Relaxed surfaces of BaGeSi3O9 (P-6c2)

Miller indices refer to the conventional cell with roughly a = 6.6 Å, c = 9.6 Å. A slab's termination, or an adsorbate's site, needn't be the most stable one. Unless it was free, the lattice is the bulk crystal's, which may come from another functional.

A (11-22) slab (8 Ba, 8 Ge, 72 O and 24 Si atoms), relaxed in r2SCAN with the first 46 atoms held:
112
Lattice="11.4336 0 0 0 11.6317 0 0 0 26.8595" pbc="T T F"
O 3.849 1.945 11.386
O 6.539 9.241 11.606
Si 3.128 3.34 11.73
O 1.508 3.2 11.932
Si 8.081 3.119 12.049
O 10.856 7.338 12
Ba 0 0.196 12.071
Ge 3.811 0.196 12.071
O 8.161 4.724 12.088
O 10.856 4.687 12.142
Ba 5.717 6.012 12.071
Ge 9.528 6.012 12.071
O 8.161 7.3 12.054
Si 8.081 8.905 12.093
O 1.508 8.824 12.21
Si 3.128 8.685 12.412
O 6.539 2.784 12.536
O 3.849 10.08 12.755
O 3.849 4.157 12.911
O 9.104 2.393 13.104
Si 0.224 8.234 13.067
O 2.445 0.639 13.281
O 5.139 0.602 13.335
O 10.856 9.55 13.524
O 8.161 9.512 13.579
Si 5.941 1.918 13.793
O 3.387 7.759 13.756
O 9.566 5.995 13.948
O 9.566 0.072 14.104
O 0.822 7.368 14.323
Si 8.845 1.467 14.447
O 7.225 1.327 14.649
O 5.139 5.465 14.717
Si 2.364 1.246 14.767
O 2.445 2.851 14.805
Ba 0 4.139 14.789
Ge 3.811 4.139 14.789
O 2.445 5.427 14.772
Si 2.364 7.032 14.81
Ba 5.717 9.955 14.789
Ge 9.528 9.955 14.789
O 5.139 2.814 14.86
O 7.225 6.951 14.928
Si 8.845 6.812 15.13
O 0.822 0.911 15.254
O 9.566 8.207 15.473
O 4.672 4.221 7.939
O 7.111 1.593 8.018
O 2.685 11.622 8.312
O 9.227 3.42 8.354
O 9.374 9.498 8.405
Ba 4.644 1.409 8.597
Si 5.581 5.255 8.613
Ge 8.546 1.788 8.836
O 2.523 6.591 8.975
O 7.076 4.973 9.102
O 5.101 6.635 9.225
O 2.425 9.086 9.214
Ba 11.227 8.218 9.291
O 5.087 9.18 9.334
O 7.162 10.632 9.442
Si 8.587 4.381 9.499
Ge 3.786 8.023 9.496
Si 8.775 10.435 9.496
Si 2.015 10.766 9.457
O 9.317 0.396 9.552
Si 2.286 5.216 9.65
O 0.437 10.581 9.69
O 0.831 4.666 9.839
O 9.446 5.59 10.113
Si 5.941 10.119 10.341
O 8.12 2.949 10.419
O 3.397 4.412 10.448
O 10.79 2.456 10.626
O 5.14 11.428 10.807
O 2.486 11.298 10.948
O 9.051 9.732 11.027
Si 0.157 3.692 11.092
O 3.747 7.701 11.265
O 9.464 2.45 15.594
O 3.334 0.42 15.832
Si 5.874 6.459 15.767
O 8.203 10.486 15.912
O 10.857 10.356 16.053
O 5.074 7.696 16.234
O 9.114 5.74 16.411
O 2.403 7.203 16.441
Si 0.224 0.032 16.519
O 3.73 4.562 16.747
O 6.548 5.486 17.02
Si 8.003 4.935 17.21
O 6.154 11.202 17.169
O 3.6 9.755 17.308
Ge 9.503 2.129 17.363
Si 2.87 5.77 17.361
Si 7.732 11.017 17.402
O 1.446 11.151 17.418
Si 3.059 11.348 17.363
O 10.803 0.971 17.525
O 8.142 1.066 17.646
Ba 5.51 1.934 17.568
O 10.818 3.516 17.635
O 1.359 5.179 17.757
O 8.24 3.56 17.885
Ge 2.829 8.364 18.023
Si 11.298 4.897 18.246
Ba 10.361 8.742 18.262
O 3.657 0.654 18.454
O 3.51 6.731 18.506
O 8.402 10.161 18.548
O 1.394 8.559 18.842
O 10.388 5.931 18.92

A (11-22) slab (12 Ba, 12 Ge, 108 O and 36 Si atoms), relaxed in r2SCAN with the first 64 atoms held:
168
Lattice="11.4336 0 0 0 11.6317 0 0 0 32.2946" pbc="T T F"
O 9.104 2.393 13.104
Si 0.224 8.234 13.067
O 2.445 0.639 13.281
O 5.139 0.602 13.335
O 10.856 9.55 13.524
O 8.161 9.512 13.579
Si 5.941 1.918 13.793
O 3.387 7.759 13.756
O 9.566 5.995 13.948
O 9.566 0.072 14.104
O 0.822 7.368 14.323
Si 8.845 1.467 14.447
O 7.225 1.327 14.649
O 5.139 5.465 14.717
Si 2.364 1.246 14.767
O 2.445 2.851 14.805
Ba 0 4.139 14.789
Ge 3.811 4.139 14.789
O 2.445 5.427 14.772
Si 2.364 7.032 14.81
Ba 5.717 9.955 14.789
Ge 9.528 9.955 14.789
O 5.139 2.814 14.86
O 7.225 6.951 14.928
Si 8.845 6.812 15.13
O 0.822 0.911 15.254
O 9.566 8.207 15.473
O 9.566 2.284 15.629
O 3.387 0.519 15.821
Si 5.941 6.361 15.784
O 8.161 10.398 15.998
O 10.856 10.36 16.053
O 5.139 7.677 16.242
O 2.445 7.639 16.296
Si 0.224 0.044 16.51
O 9.104 5.886 16.473
O 3.849 4.122 16.666
O 3.849 9.83 16.822
O 6.539 5.495 17.041
Si 3.128 11.225 17.165
O 10.856 3.592 17.435
O 1.508 11.086 17.367
O 8.161 0.978 17.523
Ba 5.717 2.266 17.506
Ge 9.528 2.266 17.506
O 8.161 3.554 17.489
Si 8.081 5.159 17.528
Ba 0 8.082 17.506
Ge 3.811 8.082 17.506
Si 8.081 11.005 17.484
O 10.856 0.94 17.577
O 1.508 5.078 17.645
Si 3.128 4.939 17.847
O 6.539 10.669 17.971
O 3.849 6.334 18.191
O 3.849 0.411 18.346
Si 0.224 4.488 18.502
O 9.104 10.278 18.539
O 2.445 8.525 18.716
O 5.139 8.487 18.77
O 8.161 5.766 19.014
O 10.856 5.804 18.959
O 3.387 4.013 19.191
Si 5.941 9.803 19.228
O 4.704 4.298 7.957
O 7.081 1.701 8.162
O 2.773 11.628 8.286
O 9.249 3.47 8.412
O 9.377 9.511 8.421
Ba 4.61 1.543 8.63
Si 5.61 5.3 8.681
Ge 8.554 1.871 8.907
O 2.602 6.596 8.969
O 7.105 4.997 9.142
O 2.462 9.069 9.137
Ba 11.259 8.192 9.236
O 5.165 6.687 9.299
O 5.089 9.227 9.328
Si 2.086 10.729 9.381
O 7.175 10.692 9.431
O 9.369 0.451 9.499
Ge 3.823 8.028 9.513
Si 8.785 10.503 9.463
O 0.492 10.572 9.547
Si 8.601 4.425 9.559
Si 2.35 5.264 9.724
O 0.864 4.804 9.934
O 9.45 5.62 10.184
Si 5.947 10.164 10.32
O 3.447 4.421 10.488
O 11.005 2.482 10.585
O 8.236 3.073 10.56
O 5.154 11.472 10.805
O 2.507 11.212 10.919
O 9.091 9.92 11.035
Si 0.225 3.766 11.147
O 3.769 1.966 11.331
O 3.719 7.741 11.274
O 6.557 9.261 11.574
Ba 11.393 0.167 11.747
Si 3.171 3.358 11.809
O 8.287 7.41 11.913
Ge 3.801 0.179 12.044
O 1.574 3.42 12.048
O 10.909 7.312 11.951
Si 8.135 9.031 12.034
Ge 9.555 6.04 12.08
Si 8.054 3.252 12.201
O 10.811 4.673 12.189
O 1.509 8.834 12.238
O 8.067 4.85 12.308
Ba 5.795 6.223 12.279
O 6.551 2.77 12.542
Si 3.102 8.71 12.45
O 3.932 10.036 12.75
O 3.96 4.169 12.935
O 9.677 2.236 19.36
O 9.649 8.001 19.544
O 0.834 3.636 19.752
Si 8.818 9.327 19.844
Ba 0.078 0.183 20.016
O 2.35 1.556 19.987
O 5.094 1.732 20.106
Si 2.338 3.154 20.093
O 7.226 9.203 20.056
Ge 3.839 0.365 20.214
O 7.291 2.985 20.247
Ge 9.518 6.226 20.251
Si 2.418 9.006 20.26
O 5.192 10.725 20.343
O 2.571 10.627 20.382
Si 8.888 3.047 20.486
Ba 5.676 6.238 20.548
O 0.84 8.776 20.721
O 9.486 4.439 20.964
O 9.436 10.296 21.02
Si 5.942 2.639 21.147
O 3.374 8.117 21.26
O 8.224 6.825 21.376
O 10.87 6.565 21.49
O 2.52 3.333 21.734
O 5.288 3.923 21.71
O 9.164 1.985 21.807
Si 0.23 7.873 21.974
O 3.733 0.785 22.111
O 6.581 1.601 22.361
Si 8.066 1.141 22.57
Si 2.884 1.981 22.735
O 6.209 7.465 22.748
O 3.652 5.954 22.795
Si 3.068 7.534 22.832
Ge 9.54 10.009 22.782
O 1.459 7.345 22.864
Si 7.803 7.308 22.913
O 10.806 8.81 22.967
O 10.882 11.35 22.996
Ba 5.542 9.845 23.058
O 1.389 1.409 23.153
O 8.178 8.968 23.158
O 8.318 11.441 23.325
Ge 2.837 4.534 23.388
Si 11.327 1.105 23.614
Ba 10.327 4.862 23.665
O 3.532 2.935 23.883
O 3.661 8.526 23.873
O 8.49 6.409 24.009
O 1.364 4.705 24.132
O 10.421 2.107 24.338
